Relaxed surfaces of KPt2Be2 (I4/mmm)

Miller indices refer to the conventional cell with roughly a = 4.0 Å, c = 11.6 Å. A slab's termination, or an adsorbate's site, needn't be the most stable one. Unless it was free, the lattice is the bulk crystal's, which may come from another functional.

A (001) slab (12 Be, 6 K and 12 Pt atoms), relaxed in r2SCAN:
30
Lattice="5.7768 0 0 0 5.7768 0 0 0 33.2574" pbc="T T F"
K 0 0 8.068
Be 2.888 0 9.917
Be 0 2.888 9.917
Pt 1.449 1.449 10.743
Pt 4.328 1.449 10.743
Pt 1.449 4.328 10.743
Pt 4.328 4.328 10.743
Be 0 0 11.565
Be 2.888 2.888 11.587
K 2.888 0 13.684
K 0 2.888 13.684
Be 0 0 15.796
Be 2.888 2.888 15.79
Pt 1.445 1.444 16.629
Pt 4.332 1.444 16.629
Pt 1.445 4.333 16.629
Pt 4.332 4.333 16.629
Be 2.888 0 17.468
Be 0 2.888 17.461
K 0 0 19.573
K 2.888 2.888 19.574
Be 2.888 0 21.67
Be 0 2.888 21.692
Pt 1.449 1.44 22.514
Pt 4.328 1.44 22.514
Pt 1.449 4.337 22.514
Pt 4.328 4.337 22.514
Be 0 0 23.34
Be 2.888 2.888 23.341
K 0 2.888 25.19

A (001) slab (6 Be, 3 K and 6 Pt atoms), relaxed in r2SCAN with the first 5 atoms held:
15
Lattice="4.0848 0 0 0 4.0848 0 0 0 31.1363" pbc="T T F"
K 2.042 2.042 13.679
Be 0 0 15.8
Pt 2.042 0 16.629
Pt 0 2.042 16.629
Be 2.042 2.042 17.457
K 0 0 7.97
Be 2.042 2.042 9.887
Pt 2.042 0 10.73
Pt 0 2.042 10.73
Be 0 0 11.571
K 0 0 19.565
Be 2.042 2.042 21.674
Pt 2.042 0 22.465
Pt 0 2.042 22.465
Be 0 0 23.311
